Relaxed structures from a DFT study of the aqueous cleavage of the Si-Si bond of SiH2(OH)-Si(OH)3 (a cluster model of silicon) by HF; 3 further explicit waters

They can include metastable forms and fragments. Learned potentials proposed many of the starting structures.

The reactants' complex (1 F, 13 H, 7 O and 2 Si atoms, singlet), relaxed in B3LYP-D4 in a continuum of water:
23
pbc="F F F"
O -0.994 -0.356 1.615
Si 0.035 -1.664 1.439
Si 1.354 -1.447 -0.498
O 2.372 -2.728 -0.688
O 2.255 -0.073 -0.436
O 0.437 -1.51 -1.863
F -1.206 0.663 -2.099
O 0.733 2.16 -0.879
O 0.11 2.041 1.787
O -2.69 0.279 -0.308
H -0.58 0.552 1.734
H -0.851 -2.853 1.358
H 0.889 -1.798 2.653
H 2.98 -2.954 0.032
H 1.793 0.79 -0.582
H -0.176 -0.761 -2.032
H -2.113 -0.015 0.46
H 0.008 1.781 -1.423
H 1.07 2.926 -1.369
H -0.526 2.724 2.049
H 0.315 2.222 0.839
H -3.292 -0.458 -0.502
H -1.922 0.478 -1.286

The products' complex (1 F, 13 H, 7 O and 2 Si atoms, singlet), relaxed in B3LYP-D4 in a continuum of water:
23
pbc="F F F"
O -1.817 -0.52 0.109
Si -2.799 0.769 0.233
Si 1.475 -0.97 1.799
O -0.057 -1.53 1.905
O 1.488 0.689 1.909
O 2.248 -1.338 0.413
F -1.952 2.133 -0.077
O -0.871 -1.314 -2.168
O 1.513 -0.054 -1.851
O 0.955 2.156 -0.418
H 0.03 -0.902 -2.157
H -3.252 0.876 1.629
H -3.88 0.756 -0.77
H -0.737 -1.17 1.281
H 0.993 1.098 2.637
H 2.013 -0.894 -0.444
H 2.219 -1.594 2.901
H -1.483 -0.855 -0.791
H -0.717 -2.271 -2.181
H 1.316 0.834 -1.446
H 2.167 0.098 -2.55
H -0.008 2.286 -0.4
H 1.156 1.717 0.439

An intermediate (1 F, 13 H, 7 O and 2 Si atoms, singlet), relaxed in B3LYP-D4 in a continuum of water:
23
pbc="F F F"
O 1.423 -1.233 -0.601
Si 0.708 -0.411 1.439
Si -0.627 1.029 0.14
O -1.459 2.128 1.033
O -1.749 0.148 -0.691
O 0.268 1.979 -0.862
F 0.262 0.067 3.016
O -0.816 -2.131 -1.96
O -2.269 1.153 3.454
O 2.385 0.814 -2.196
H 1.861 -0.587 -1.2
H 0.31 -1.831 1.539
H 2.158 -0.142 1.538
H -1.866 1.814 1.878
H -1.463 -0.662 -1.172
H 1.003 1.585 -1.384
H -0.808 -2.139 -2.931
H -1.207 -2.98 -1.699
H 0.709 -1.647 -1.136
H -1.444 0.636 3.539
H -2.978 0.492 3.433
H 3.257 1.201 -2.016
H 2.342 0.716 -3.161

An intermediate (1 F, 13 H, 7 O and 2 Si atoms, singlet), relaxed in B3LYP-D4 in a continuum of water:
23
pbc="F F F"
O 1.979 -1.627 -2.413
Si 0.614 -0.581 -2.071
Si 0.175 -1.449 0.066
O 0.577 -3.057 0.141
O -1.364 -1.4 0.703
O 1.073 -0.574 1.161
F -1.015 0.609 -1.799
O -1.053 2.286 -0.037
O 1.356 2.153 0.878
O -2.426 0.936 1.68
H 2.788 -1.422 -1.921
H 1.313 0.727 -2.157
H -0.189 -1.077 -3.21
H 1.298 -3.344 -0.44
H -2.047 -1.957 0.299
H 1.07 -0.844 2.094
H -1.034 1.593 -0.826
H -0.101 2.319 0.334
H -1.617 1.838 0.69
H 1.478 2.58 1.741
H 1.361 1.183 1.058
H -2.082 0.045 1.426
H -2.155 1.065 2.602

An intermediate (1 F, 13 H, 7 O and 2 Si atoms, singlet), relaxed in B3LYP-D4 in a continuum of water:
23
pbc="F F F"
O -1.078 1.773 0.046
Si -1.715 1.802 1.543
Si 1.823 0.556 -0.086
O 1.895 -0.529 1.248
O 3.476 0.976 -0.139
O 1.724 -0.561 -1.436
F -2.11 0.277 1.994
O -0.425 -2.006 1.231
O -0.49 -1.832 -1.337
O -2.189 0.036 -1.788
H -0.059 1.501 -0.028
H -2.984 2.55 1.527
H -0.75 2.265 2.557
H 2.678 -1.103 1.315
H 3.701 1.683 -0.761
H 2.491 -1.143 -1.583
H -1.196 -1.12 -1.569
H 0.429 -1.516 1.352
H -1.102 -1.405 1.589
H 0.425 -1.365 -1.461
H -0.555 -1.98 -0.321
H -2.149 0.391 -2.69
H -1.839 0.751 -1.203
